Relaxed structures from a DFT study of the reaction O-AlCl2* + OH → O-AlCl(OH)* + Cl (ligand's substitution by a radical; following O-H* + AlCl3 → O-AlCl2* + HCl; the grafted Al is bonded to one O and one OH of the surface) on α-cristobalite SiO2(101) with 4.9 single silanols per nm²

They can include metastable forms, forms that only their symmetry keeps from distorting, and reference structures, such as a clean host or a free molecule. Many lattices were held, and may come from another functional. Learned potentials proposed many of the starting structures, and made any amorphous part.

A slab (1 Al, 2 Cl, 15 H, 64 O and 32 Si atoms), relaxed in r2SCAN+rVV10 with the first 40 atoms held:
114
Lattice="12.8567 0 0 -2.0524 12.6918 0 0 0 22.5" pbc="T T F"
H 7.08 2.814 6
H 3.353 5.987 6
H -0.375 9.16 6
H 8.755 12.333 6
H 1.73 0.184 6.474
H 10.859 3.357 6.474
H 7.132 6.53 6.474
H 3.405 9.703 6.474
O 5.86 1.102 7.332
O 2.133 4.275 7.332
O 11.262 7.448 7.332
O 7.535 10.621 7.332
Si 6.589 2.542 7.355
Si 2.862 5.715 7.355
Si -0.866 8.888 7.355
Si 8.264 12.061 7.355
Si 2.254 0.295 7.843
O 9.267 0.518 7.774
Si 11.383 3.467 7.843
O 5.539 3.691 7.774
Si 7.656 6.64 7.843
O 1.812 6.864 7.774
Si 3.929 9.813 7.843
O 10.941 10.037 7.774
O 0 2.816 7.898
O 9.129 5.989 7.898
O 5.402 9.162 7.898
O 1.675 12.335 7.898
Si 5.232 0.017 8.345
O 2.383 1.84 8.29
Si 1.505 3.19 8.345
O 11.512 5.013 8.29
Si 10.634 6.363 8.345
O 7.785 8.186 8.29
Si 6.907 9.536 8.345
O 4.058 11.358 8.29
O 7.806 2.577 8.414
O 4.078 5.75 8.414
O 0.351 8.923 8.414
O 9.481 12.096 8.414
Si 9.105 1.716 8.857
O 10.406 2.676 8.864
Si 5.378 4.894 8.854
O 6.681 5.85 8.868
Si 1.654 8.067 8.856
O 2.956 9.022 8.865
Si 10.775 11.239 8.85
O -0.773 12.188 8.866
O 5.264 0.632 9.838
O 1.526 3.832 9.824
O 10.616 6.999 9.831
O 6.981 10.187 9.803
O 8.916 1.129 10.349
O 10.53 10.672 10.342
O 5.169 4.363 10.368
O 1.502 7.506 10.369
O 0.037 2.197 11.24
O 5.442 8.586 11.217
Si 6.252 10.006 11.212
Si 4.588 0.424 11.287
Si 0.844 3.603 11.266
O 9.185 5.361 11.311
Si 9.965 6.778 11.293
O 1.642 11.762 11.258
O 5.234 11.224 11.432
O 3.638 1.695 11.589
O -0.15 4.834 11.589
O 8.942 7.99 11.632
Si 9.362 1.342 11.896
Si 5.641 4.566 11.905
Si 1.906 7.766 11.918
Si 11.022 10.894 11.868
O 7.099 3.944 12.144
O -0.379 10.235 12.056
O 10.844 0.752 12.153
O 9.463 2.912 12.249
O -1.681 12.459 12.237
O 5.764 6.152 12.277
O 3.398 7.21 12.254
Si 4.956 7.529 12.327
O 2.009 9.338 12.265
O 5.719 0.358 12.443
Si 12.39 1.144 12.376
O 2 3.609 12.397
Si 8.651 4.295 12.422
O 11.15 6.816 12.39
O 7.387 10.008 12.358
Si 1.136 10.695 12.369
Si 8.707 9.143 12.742
Si 5.018 12.194 12.73
O 8.31 0.547 12.831
Si 3.341 2.776 12.756
Si -0.395 5.942 12.751
O 0.869 6.955 12.847
O 9.97 10.142 12.846
O 4.569 3.83 12.863
O -0.225 1.821 13.838
O 5.388 8.269 13.81
O 1.301 11.406 13.82
O 8.802 4.899 13.911
H 6.335 8.079 14.032
O 4.876 11.249 14.006
O 8.344 8.374 14.133
H 0.681 1.774 14.178
O 3.007 2.017 14.155
H 9.685 5.099 14.244
O -0.724 5.214 14.163
H 3.383 1.137 14.289
H -0.41 4.311 14.295
H 1.712 10.868 14.516
H 8.225 8.894 14.942
Al 4.875 9.781 14.874
Cl 2.946 9.234 15.564
Cl 6.418 9.676 16.327

A slab (1 Al, 2 Cl, 15 H, 64 O and 32 Si atoms), relaxed in r2SCAN+rVV10 with the first 40 atoms held:
114
Lattice="12.8567 0 0 -2.0524 12.6918 0 0 0 22.5" pbc="T T F"
H 7.08 2.814 6
H 3.353 5.987 6
H -0.375 9.16 6
H 8.755 12.333 6
H 1.73 0.184 6.474
H 10.859 3.357 6.474
H 7.132 6.53 6.474
H 3.405 9.703 6.474
O 5.86 1.102 7.332
O 2.133 4.275 7.332
O 11.262 7.448 7.332
O 7.535 10.621 7.332
Si 6.589 2.542 7.355
Si 2.862 5.715 7.355
Si -0.866 8.888 7.355
Si 8.264 12.061 7.355
Si 2.254 0.294 7.843
O 9.266 0.518 7.774
Si 11.383 3.467 7.843
O 5.539 3.691 7.774
Si 7.656 6.64 7.843
O 1.812 6.864 7.774
Si 3.929 9.813 7.843
O 10.942 10.037 7.774
O 0 2.816 7.898
O 9.129 5.989 7.898
O 5.402 9.162 7.898
O 1.675 12.335 7.898
Si 5.232 0.017 8.345
O 2.383 1.84 8.29
Si 1.505 3.19 8.345
O 11.512 5.013 8.29
Si 10.634 6.363 8.345
O 7.785 8.186 8.29
Si 6.907 9.536 8.345
O 4.058 11.358 8.29
O 7.806 2.577 8.414
O 4.078 5.75 8.414
O 0.351 8.923 8.414
O 9.48 12.096 8.414
Si 1.644 8.062 8.846
Si 9.106 1.719 8.857
O 10.409 2.673 8.868
Si 5.377 4.896 8.86
O 6.683 5.847 8.865
O 2.953 9.014 8.868
Si 10.784 11.238 8.855
O -0.775 12.199 8.863
O 5.231 0.657 9.831
O 1.526 3.841 9.817
O 10.639 7.004 9.824
O 6.978 10.161 9.828
O 1.394 7.453 10.318
O 8.914 1.151 10.365
O 5.181 4.378 10.381
O 10.628 10.658 10.353
O 0.052 2.18 11.219
O 5.498 8.478 11.207
O 1.713 11.691 11.244
Si 4.545 0.412 11.271
Si 0.84 3.596 11.25
O 9.211 5.33 11.257
Si 9.98 6.761 11.274
Si 6.309 9.879 11.259
O 5.266 11.093 11.545
O -0.183 4.8 11.577
O 8.957 7.963 11.617
O 3.573 1.634 11.657
Si 1.894 7.664 11.839
Si 9.393 1.353 11.904
Si 5.638 4.574 11.927
Si 11.089 10.887 11.893
O 3.369 7.023 12.008
O 10.867 0.764 12.158
O 7.112 3.966 12.155
O 2.053 9.228 12.184
O -0.307 10.27 12.192
O -1.654 12.461 12.238
O 9.452 2.909 12.313
Si 4.874 7.495 12.336
O 5.748 0.393 12.378
Si 12.422 1.141 12.374
O 1.996 3.619 12.376
Si 8.662 4.317 12.405
O 5.733 6.129 12.381
O 11.149 6.792 12.388
O 7.415 9.9 12.431
Si 1.256 10.624 12.398
Si 5.026 12.236 12.64
Si -0.405 5.907 12.744
O 8.346 0.505 12.835
Si 3.314 2.779 12.786
O 0.879 6.892 12.832
Si 8.783 9.081 12.79
O 10.001 10.14 12.818
O 4.594 3.765 12.858
O 4.979 8.39 13.703
O -0.192 1.834 13.828
O 1.668 11.237 13.815
O 8.869 5.014 13.86
O 4.629 11.352 14.04
H 5.019 10.449 14.06
H 0.71 1.776 14.179
O 2.913 2.137 14.215
H 9.775 5.041 14.2
O -0.76 5.173 14.15
O 8.673 8.398 14.245
H -0.388 4.297 14.312
H 8.463 7.459 14.298
H 4.453 8.17 14.483
H 3.555 1.624 14.735
Al 2.95 11.339 14.942
Cl 5.016 0.499 15.972
Cl 3.21 9.595 16.119

A slab (1 Al, 2 Cl, 15 H, 64 O and 32 Si atoms), relaxed in r2SCAN+rVV10 with the first 40 atoms held:
114
Lattice="12.8567 0 0 -2.0524 12.6918 0 0 0 25" pbc="T T F"
H 7.08 2.814 6
H 3.353 5.987 6
H -0.375 9.16 6
H 8.755 12.333 6
H 1.73 0.184 6.474
H 10.859 3.357 6.474
H 7.132 6.53 6.474
H 3.405 9.703 6.474
O 5.86 1.102 7.332
O 2.133 4.275 7.332
O 11.262 7.448 7.332
O 7.535 10.621 7.332
Si 6.589 2.542 7.355
Si 2.862 5.715 7.355
Si -0.866 8.888 7.355
Si 8.264 12.061 7.355
Si 2.254 0.294 7.843
O 9.266 0.518 7.774
Si 11.383 3.467 7.843
O 5.539 3.691 7.774
Si 7.656 6.64 7.843
O 1.812 6.864 7.774
Si 3.929 9.813 7.843
O 10.942 10.037 7.774
O 0 2.816 7.898
O 9.129 5.989 7.898
O 5.402 9.162 7.898
O 1.675 12.335 7.898
Si 5.232 0.017 8.345
O 2.383 1.84 8.29
Si 1.505 3.19 8.345
O 11.512 5.013 8.29
Si 10.634 6.363 8.345
O 7.785 8.186 8.29
Si 6.907 9.536 8.345
O 4.058 11.358 8.29
O 7.806 2.577 8.414
O 4.078 5.75 8.414
O 0.351 8.923 8.414
O 9.48 12.096 8.414
Si 1.644 8.062 8.846
Si 9.106 1.719 8.857
O 10.409 2.673 8.868
Si 5.377 4.896 8.86
O 6.683 5.846 8.865
O 2.953 9.014 8.868
Si 10.784 11.238 8.855
O -0.775 12.199 8.863
O 5.231 0.658 9.831
O 1.526 3.84 9.817
O 10.64 7.005 9.824
O 6.978 10.161 9.828
O 1.392 7.452 10.318
O 8.913 1.15 10.365
O 5.18 4.377 10.381
O 10.626 10.658 10.353
O 0.053 2.176 11.217
O 5.5 8.476 11.204
O 1.713 11.691 11.241
Si 4.545 0.412 11.27
Si 0.839 3.593 11.25
O 9.213 5.327 11.251
Si 9.98 6.758 11.273
Si 6.31 9.877 11.259
O 5.265 11.089 11.546
O -0.185 4.797 11.578
O 8.956 7.959 11.618
O 3.572 1.634 11.657
Si 1.894 7.663 11.838
Si 9.392 1.351 11.903
Si 5.637 4.572 11.927
Si 11.088 10.885 11.893
O 3.37 7.023 12.005
O 10.866 0.763 12.156
O 7.111 3.964 12.151
O 2.053 9.228 12.181
O -0.308 10.268 12.188
O -1.656 12.458 12.241
O 9.451 2.907 12.313
Si 4.874 7.495 12.333
O 5.747 0.391 12.377
Si 12.422 1.14 12.374
O 1.995 3.617 12.376
Si 8.662 4.316 12.401
O 5.732 6.127 12.381
O 11.149 6.788 12.389
O 7.415 9.898 12.431
Si 1.255 10.624 12.394
Si 5.025 12.234 12.64
Si -0.404 5.904 12.744
O 8.346 0.502 12.835
Si 3.314 2.777 12.787
O 0.879 6.89 12.831
Si 8.782 9.077 12.79
O 10.001 10.134 12.817
O 4.594 3.763 12.859
O 4.979 8.391 13.699
O -0.193 1.834 13.826
O 1.666 11.234 13.813
O 8.867 5.017 13.854
O 4.627 11.352 14.041
H 5.018 10.449 14.06
H 0.708 1.776 14.179
O 2.913 2.137 14.216
H 9.772 5.042 14.198
O -0.756 5.17 14.152
O 8.668 8.394 14.245
H -0.385 4.294 14.31
H 8.459 7.455 14.296
H 4.451 8.174 14.48
H 3.554 1.623 14.737
Al 2.947 11.331 14.941
Cl 5.005 0.485 15.983
Cl 3.21 9.582 16.111

A slab (1 Al, 2 Cl, 16 H, 65 O and 32 Si atoms, net moment 1 μB), relaxed in r2SCAN+rVV10 with the first 40 atoms held:
116
Lattice="12.8567 0 0 -2.0524 12.6918 0 0 0 25" pbc="T T F"
H 7.08 2.814 6
H 3.353 5.987 6
H -0.375 9.16 6
H 8.755 12.333 6
H 1.73 0.184 6.474
H 10.859 3.357 6.474
H 7.132 6.53 6.474
H 3.405 9.703 6.474
O 5.86 1.102 7.332
O 2.133 4.275 7.332
O 11.262 7.448 7.332
O 7.535 10.621 7.332
Si 6.589 2.542 7.355
Si 2.862 5.715 7.355
Si -0.866 8.888 7.355
Si 8.264 12.061 7.355
Si 2.254 0.294 7.843
O 9.266 0.518 7.774
Si 11.383 3.467 7.843
O 5.539 3.691 7.774
Si 7.656 6.64 7.843
O 1.812 6.864 7.774
Si 3.929 9.813 7.843
O 10.942 10.037 7.774
O 0 2.816 7.898
O 9.129 5.989 7.898
O 5.402 9.162 7.898
O 1.675 12.335 7.898
Si 5.232 0.017 8.345
O 2.383 1.84 8.29
Si 1.505 3.19 8.345
O 11.512 5.013 8.29
Si 10.634 6.363 8.345
O 7.785 8.186 8.29
Si 6.907 9.536 8.345
O 4.058 11.358 8.29
O 7.806 2.577 8.414
O 4.078 5.75 8.414
O 0.351 8.923 8.414
O 9.48 12.096 8.414
Si 1.645 8.063 8.846
Si 9.105 1.718 8.86
O 10.409 2.673 8.87
Si 5.378 4.896 8.859
O 6.684 5.847 8.868
O 2.954 9.015 8.87
Si 10.786 11.239 8.856
O -0.775 12.202 8.864
O 5.226 0.675 9.821
O 1.527 3.84 9.818
O 10.643 6.995 9.829
O 6.975 10.163 9.828
O 1.391 7.456 10.319
O 8.907 1.153 10.368
O 5.179 4.372 10.378
O 10.64 10.663 10.357
O 0.046 2.174 11.213
Si 0.835 3.59 11.246
O 5.513 8.466 11.201
O 1.738 11.688 11.235
Si 4.557 0.417 11.266
O 9.222 5.316 11.271
Si 9.987 6.75 11.28
Si 6.315 9.873 11.263
O -0.186 4.794 11.578
O 8.965 7.953 11.621
O 5.265 11.075 11.563
O 3.568 1.624 11.664
Si 1.899 7.663 11.838
Si 9.381 1.337 11.911
Si 5.638 4.567 11.922
Si -1.75 10.889 11.898
O 3.373 7.017 12
O 10.86 0.754 12.155
O 7.109 3.954 12.155
O 2.061 9.225 12.19
O -0.284 10.289 12.199
O 9.443 2.891 12.334
Si 4.879 7.488 12.327
O -1.657 12.463 12.253
O 5.768 0.414 12.354
Si 12.412 1.14 12.37
O 1.988 3.61 12.377
Si 8.659 4.303 12.414
O 5.736 6.12 12.377
O 11.156 6.785 12.396
O 7.432 9.892 12.426
Si 1.285 10.633 12.401
Si -0.396 5.901 12.747
Si 5.013 12.218 12.66
O 8.346 0.482 12.845
Si 3.311 2.778 12.781
O 0.885 6.888 12.834
Si 8.799 9.076 12.788
O 10.024 10.128 12.819
O 4.592 3.762 12.856
O 4.99 8.375 13.695
O -0.206 1.845 13.822
O 1.712 11.25 13.808
O 8.851 4.999 13.872
O 4.583 11.358 14.05
H 4.932 10.441 14.068
H 0.698 1.788 14.169
O 2.912 2.149 14.221
H 9.761 5.061 14.199
O -0.736 5.159 14.155
O 8.706 8.396 14.248
H -0.42 4.253 14.263
H 8.418 7.479 14.303
H 4.461 8.169 14.477
H 3.58 1.682 14.741
Al 2.872 11.405 15.064
Cl 5.528 0.839 15.692
Cl 3.436 9.635 16.166
O 1.705 12.102 16.35
H 2.007 11.991 17.265

A slab (1 Al, 2 Cl, 16 H, 65 O and 32 Si atoms, net moment 1 μB), relaxed in r2SCAN+rVV10 with the first 40 atoms held:
116
Lattice="12.8567 0 0 -2.0524 12.6918 0 0 0 25" pbc="T T F"
H 7.08 2.814 6
H 3.353 5.987 6
H -0.375 9.16 6
H 8.755 12.333 6
H 1.73 0.184 6.474
H 10.859 3.357 6.474
H 7.132 6.53 6.474
H 3.405 9.703 6.474
O 5.86 1.102 7.332
O 2.133 4.275 7.332
O 11.262 7.448 7.332
O 7.535 10.621 7.332
Si 6.589 2.542 7.355
Si 2.862 5.715 7.355
Si -0.866 8.888 7.355
Si 8.264 12.061 7.355
Si 2.254 0.294 7.843
O 9.266 0.518 7.774
Si 11.383 3.467 7.843
O 5.539 3.691 7.774
Si 7.656 6.64 7.843
O 1.812 6.864 7.774
Si 3.929 9.813 7.843
O 10.942 10.037 7.774
O 0 2.816 7.898
O 9.129 5.989 7.898
O 5.402 9.162 7.898
O 1.675 12.335 7.898
Si 5.232 0.017 8.345
O 2.383 1.84 8.29
Si 1.505 3.19 8.345
O 11.512 5.013 8.29
Si 10.634 6.363 8.345
O 7.785 8.186 8.29
Si 6.907 9.536 8.345
O 4.058 11.358 8.29
O 7.806 2.577 8.414
O 4.078 5.75 8.414
O 0.351 8.923 8.414
O 9.48 12.096 8.414
Si 1.645 8.063 8.846
Si 9.105 1.718 8.858
O 10.408 2.672 8.868
Si 5.377 4.896 8.858
O 6.683 5.846 8.866
O 2.954 9.014 8.868
Si 10.785 11.238 8.855
O -0.776 12.202 8.862
O 5.226 0.676 9.821
O 1.528 3.84 9.816
O 10.639 6.997 9.828
O 6.975 10.166 9.826
O 1.392 7.454 10.317
O 8.906 1.146 10.364
O 5.179 4.368 10.375
O 10.641 10.658 10.354
O 0.043 2.176 11.208
Si 0.834 3.59 11.245
O 5.515 8.467 11.196
O 1.737 11.685 11.227
Si 4.554 0.416 11.263
O 9.217 5.32 11.266
Si 9.983 6.752 11.279
Si 6.312 9.876 11.26
O -0.187 4.794 11.572
O 8.961 7.954 11.624
O 5.261 11.076 11.56
O 3.564 1.622 11.662
Si 1.901 7.661 11.836
Si 9.383 1.337 11.904
Si 5.64 4.562 11.919
Si -1.749 10.888 11.894
O 3.377 7.017 11.994
O 10.861 0.751 12.146
O 7.11 3.947 12.149
O 2.061 9.223 12.187
O -0.284 10.289 12.199
O -1.654 12.464 12.241
O 9.449 2.893 12.317
Si 4.883 7.485 12.322
O 5.765 0.414 12.352
Si 12.413 1.138 12.363
O 1.988 3.609 12.374
Si 8.66 4.301 12.406
O 5.739 6.116 12.369
O 11.154 6.784 12.393
O 7.429 9.899 12.422
Si 1.287 10.632 12.396
Si -0.397 5.9 12.742
Si 5.013 12.223 12.654
O 8.345 0.487 12.84
Si 3.31 2.776 12.78
O 0.887 6.883 12.828
Si 8.795 9.083 12.787
O 10.022 10.13 12.816
O 4.592 3.757 12.852
O 5.002 8.372 13.69
O -0.208 1.842 13.815
O 1.72 11.255 13.798
O 8.849 4.991 13.867
O 4.588 11.365 14.049
O -0.738 5.158 14.149
H 4.944 10.452 14.074
H 0.685 1.76 14.183
O 2.914 2.151 14.223
H 9.756 5.057 14.199
H -0.401 4.262 14.275
H 8.365 7.51 14.314
O 8.697 8.412 14.251
H 4.474 8.173 14.474
H 3.584 1.697 14.751
Al 2.877 11.408 15.055
Cl 5.53 0.845 15.69
Cl 3.44 9.633 16.152
O 1.71 12.1 16.342
H 2.008 11.99 17.259

A slab (1 Al, 2 Cl, 16 H, 65 O and 32 Si atoms, net moment 1 μB), relaxed in r2SCAN+rVV10 with the first 40 atoms held:
116
Lattice="12.8567 0 0 -2.0524 12.6918 0 0 0 25" pbc="T T F"
H 7.08 2.814 6
H 3.353 5.987 6
H -0.375 9.16 6
H 8.755 12.333 6
H 1.73 0.184 6.474
H 10.859 3.357 6.474
H 7.132 6.53 6.474
H 3.405 9.703 6.474
O 5.86 1.102 7.332
O 2.133 4.275 7.332
O 11.262 7.448 7.332
O 7.535 10.621 7.332
Si 6.589 2.542 7.355
Si 2.862 5.715 7.355
Si -0.866 8.888 7.355
Si 8.264 12.061 7.355
Si 2.254 0.294 7.843
O 9.266 0.518 7.774
Si 11.383 3.467 7.843
O 5.539 3.691 7.774
Si 7.656 6.64 7.843
O 1.812 6.864 7.774
Si 3.929 9.813 7.843
O 10.942 10.037 7.774
O 0 2.816 7.898
O 9.129 5.989 7.898
O 5.402 9.162 7.898
O 1.675 12.335 7.898
Si 5.232 0.017 8.345
O 2.383 1.84 8.29
Si 1.505 3.19 8.345
O 11.512 5.013 8.29
Si 10.634 6.363 8.345
O 7.785 8.186 8.29
Si 6.907 9.536 8.345
O 4.058 11.358 8.29
O 7.806 2.577 8.414
O 4.078 5.75 8.414
O 0.351 8.923 8.414
O 9.48 12.096 8.414
Si 1.644 8.062 8.846
Si 9.107 1.72 8.855
O 10.409 2.674 8.867
Si 5.377 4.896 8.86
O 6.683 5.848 8.865
O 2.953 9.014 8.868
Si 10.784 11.238 8.855
O -0.774 12.198 8.863
O 5.235 0.667 9.824
O 1.542 3.831 9.822
O 10.645 6.998 9.827
O 6.953 10.158 9.834
O 1.394 7.445 10.314
O 8.92 1.148 10.361
O 5.175 4.375 10.376
O 10.619 10.657 10.351
O 0.075 2.155 11.207
O 5.503 8.471 11.236
O 1.732 11.675 11.213
Si 4.55 0.405 11.26
Si 0.86 3.572 11.257
O 9.222 5.314 11.258
Si 9.992 6.742 11.277
Si 6.309 9.873 11.278
O -0.166 4.775 11.582
O 8.969 7.943 11.626
O 5.259 11.069 11.605
O 3.568 1.614 11.657
Si 1.902 7.647 11.833
Si 9.411 1.345 11.895
Si 5.64 4.556 11.921
Si -1.758 10.87 11.888
O 3.376 7.002 11.997
O 10.885 0.753 12.138
O 7.116 3.944 12.125
O 2.067 9.213 12.173
O -0.294 10.25 12.155
O 9.467 2.899 12.315
Si 4.877 7.472 12.347
O -1.64 12.44 12.25
O 5.75 0.391 12.365
Si 12.439 1.125 12.366
O 1.999 3.581 12.402
Si 8.66 4.298 12.398
O 5.741 6.109 12.387
O 11.162 6.766 12.391
O 7.437 9.894 12.429
Si 1.268 10.61 12.364
Si -0.389 5.883 12.747
Si 5.031 12.255 12.661
O 8.378 0.486 12.822
Si 3.33 2.75 12.802
O 4.593 3.756 12.848
O 0.889 6.878 12.83
Si 8.796 9.065 12.792
O 10.024 10.113 12.821
O 4.961 8.345 13.731
O -0.182 1.825 13.819
O 1.665 11.23 13.781
O 8.84 4.996 13.859
O 4.606 11.438 14.097
H 0.717 1.759 14.178
O 2.972 2.095 14.235
H 9.736 5.005 14.224
O -0.726 5.146 14.156
O 8.672 8.384 14.249
H 5.012 10.551 14.187
H -0.397 4.247 14.28
H 8.473 7.443 14.296
H 4.526 8.025 14.528
H 3.617 1.557 14.731
Al 2.904 11.452 14.929
Cl 6.563 1.918 15.22
O 4.712 0.35 15.633
Cl 3.21 9.878 16.309
H 4.944 0.528 16.55

A slab (1 Al, 2 Cl, 16 H, 65 O and 32 Si atoms, net moment 1 μB), relaxed in r2SCAN+rVV10 with the first 40 atoms held:
116
Lattice="12.8567 0 0 -2.0524 12.6918 0 0 0 25" pbc="T T F"
H 7.08 2.814 6
H 3.353 5.987 6
H -0.375 9.16 6
H 8.755 12.333 6
H 1.73 0.184 6.474
H 10.859 3.357 6.474
H 7.132 6.53 6.474
H 3.405 9.703 6.474
O 5.86 1.102 7.332
O 2.133 4.275 7.332
O 11.262 7.448 7.332
O 7.535 10.621 7.332
Si 6.589 2.542 7.355
Si 2.862 5.715 7.355
Si -0.866 8.888 7.355
Si 8.264 12.061 7.355
Si 2.254 0.294 7.843
O 9.266 0.518 7.774
Si 11.383 3.467 7.843
O 5.539 3.691 7.774
Si 7.656 6.64 7.843
O 1.812 6.864 7.774
Si 3.929 9.813 7.843
O 10.942 10.037 7.774
O 0 2.816 7.898
O 9.129 5.989 7.898
O 5.402 9.162 7.898
O 1.675 12.335 7.898
Si 5.232 0.017 8.345
O 2.383 1.84 8.29
Si 1.505 3.19 8.345
O 11.512 5.013 8.29
Si 10.634 6.363 8.345
O 7.785 8.186 8.29
Si 6.907 9.536 8.345
O 4.058 11.358 8.29
O 7.806 2.577 8.414
O 4.078 5.75 8.414
O 0.351 8.923 8.414
O 9.48 12.096 8.414
Si 9.11 1.722 8.845
Si 1.646 8.063 8.849
O 10.41 2.678 8.867
Si 5.378 4.893 8.853
O 6.68 5.849 8.866
O 2.953 9.017 8.87
Si 10.78 11.238 8.851
O -0.771 12.192 8.867
O 5.257 0.627 9.845
O 1.556 3.844 9.816
O 10.66 7.013 9.821
O 6.905 10.157 9.843
O 8.948 1.133 10.341
O 5.193 4.308 10.349
O 1.407 7.467 10.329
O 10.573 10.666 10.345
O 0.185 2.106 11.204
Si 4.642 0.363 11.313
Si 0.916 3.549 11.261
O 9.246 5.344 11.25
Si 10.034 6.758 11.285
O 5.522 8.477 11.316
Si 6.33 9.875 11.324
O 1.851 11.62 11.323
O -0.14 4.712 11.624
O 3.621 1.551 11.696
O 9.026 7.956 11.661
O 5.31 11.075 11.747
Si 9.504 1.373 11.843
Si 1.96 7.606 11.841
Si 5.725 4.49 11.87
O 3.434 6.958 11.945
Si -1.718 10.835 11.854
O 7.197 3.854 12.049
O -0.256 10.166 11.978
O 10.961 0.726 12.068
O 9.62 2.934 12.211
Si 12.511 1.078 12.346
O 5.842 6.047 12.28
O 2.117 9.158 12.27
O -1.56 12.394 12.257
O 5.841 0.402 12.415
O 2.087 3.581 12.375
Si 8.726 4.276 12.355
O 11.224 6.751 12.378
Si 4.937 7.38 12.367
O 7.515 9.916 12.412
Si 1.263 10.534 12.381
O 8.454 0.618 12.821
Si 3.401 2.737 12.782
O 4.701 3.694 12.839
Si -0.347 5.853 12.759
O 0.953 6.817 12.833
Si 8.852 9.088 12.816
Si 5.151 12.316 12.76
O 10.119 10.086 12.851
O -0.153 1.781 13.805
O 8.839 4.898 13.847
O 5.049 7.943 13.879
O 1.402 11.115 13.867
H 0.734 1.72 14.188
O 3.03 2.131 14.246
H 9.725 5.073 14.191
O -0.698 5.151 14.183
H 4.37 8.554 14.217
H -0.412 4.238 14.304
O 8.722 8.456 14.295
O 5.063 11.726 14.321
H 8 7.84 14.454
H 4.587 10.877 14.575
H 3.7 1.603 14.695
O 3.535 9.812 15.25
Al 2.169 10.917 15.364
Cl 5.422 0.13 15.711
H 3.895 9.477 16.078
Cl 1.009 10.825 17.107

A slab (1 Al, 2 Cl, 16 H, 65 O and 32 Si atoms, net moment 1 μB), relaxed in r2SCAN+rVV10 with the first 40 atoms held:
116
Lattice="12.8567 0 0 -2.0524 12.6918 0 0 0 25" pbc="T T F"
H 7.08 2.814 6
H 3.353 5.987 6
H -0.375 9.16 6
H 8.755 12.333 6
H 1.73 0.184 6.474
H 10.859 3.357 6.474
H 7.132 6.53 6.474
H 3.405 9.703 6.474
O 5.86 1.102 7.332
O 2.133 4.275 7.332
O 11.262 7.448 7.332
O 7.535 10.621 7.332
Si 6.589 2.542 7.355
Si 2.862 5.715 7.355
Si -0.866 8.888 7.355
Si 8.264 12.061 7.355
Si 2.254 0.294 7.843
O 9.266 0.518 7.774
Si 11.383 3.467 7.843
O 5.539 3.691 7.774
Si 7.656 6.64 7.843
O 1.812 6.864 7.774
Si 3.929 9.813 7.843
O 10.942 10.037 7.774
O 0 2.816 7.898
O 9.129 5.989 7.898
O 5.402 9.162 7.898
O 1.675 12.335 7.898
Si 5.232 0.017 8.345
O 2.383 1.84 8.29
Si 1.505 3.19 8.345
O 11.512 5.013 8.29
Si 10.634 6.363 8.345
O 7.785 8.186 8.29
Si 6.907 9.536 8.345
O 4.058 11.358 8.29
O 7.806 2.577 8.414
O 4.078 5.75 8.414
O 0.351 8.923 8.414
O 9.48 12.096 8.414
Si 10.778 11.239 8.848
Si 9.108 1.72 8.852
O 10.409 2.676 8.867
Si 5.378 4.893 8.854
O 6.682 5.848 8.868
Si 1.647 8.064 8.851
O 2.954 9.017 8.87
O -0.772 12.191 8.869
O 5.254 0.649 9.831
O 1.554 3.825 9.828
O 10.66 7.002 9.825
O 6.926 10.162 9.837
O 1.417 7.476 10.338
O 10.551 10.662 10.336
O 8.937 1.14 10.353
O 5.184 4.328 10.356
O 0.147 2.103 11.214
Si 4.629 0.367 11.289
Si 0.906 3.533 11.271
O 9.261 5.306 11.253
Si 10.03 6.732 11.283
O 5.527 8.465 11.278
Si 6.323 9.876 11.303
O 1.84 11.618 11.263
O -0.135 4.713 11.63
O 9.004 7.92 11.65
O 3.593 1.541 11.674
O 5.285 11.051 11.71
Si -1.745 10.828 11.844
Si 9.455 1.34 11.876
Si 5.695 4.493 11.885
Si 1.955 7.626 11.856
O 3.431 6.989 11.984
O -0.277 10.17 11.955
O 10.926 0.716 12.101
O 7.172 3.873 12.066
O 9.562 2.898 12.277
O 5.799 6.044 12.332
O 2.094 9.181 12.282
Si 1.242 10.556 12.337
O -1.597 12.384 12.259
O 5.824 0.409 12.382
Si 12.477 1.071 12.355
O 2.059 3.539 12.407
Si 8.705 4.266 12.371
O 11.215 6.744 12.382
Si 4.943 7.41 12.366
O 7.493 9.886 12.414
O 8.418 0.547 12.834
Si 3.388 2.7 12.793
O 4.673 3.678 12.837
Si -0.348 5.855 12.761
O 0.943 6.83 12.837
Si 8.835 9.056 12.801
O 10.096 10.064 12.837
Si 5.091 12.251 12.77
O -0.164 1.76 13.821
O 8.826 4.931 13.848
O 1.356 11.198 13.8
O 5.088 8.033 13.864
H 5.043 8.989 13.976
H 0.746 1.743 14.152
O 3.062 2.063 14.25
H 9.719 5.079 14.187
O -0.702 5.157 14.188
O 4.836 11.545 14.227
H -0.403 4.248 14.315
O 8.723 8.408 14.277
H 8.124 7.663 14.387
H 3.73 1.502 14.686
H 4.643 12.169 14.94
Al 2.027 11.358 15.324
O 4.75 0.211 15.667
Cl 3.055 9.579 16.141
H 4.811 0.541 16.567
Cl 0.71 10.644 16.968
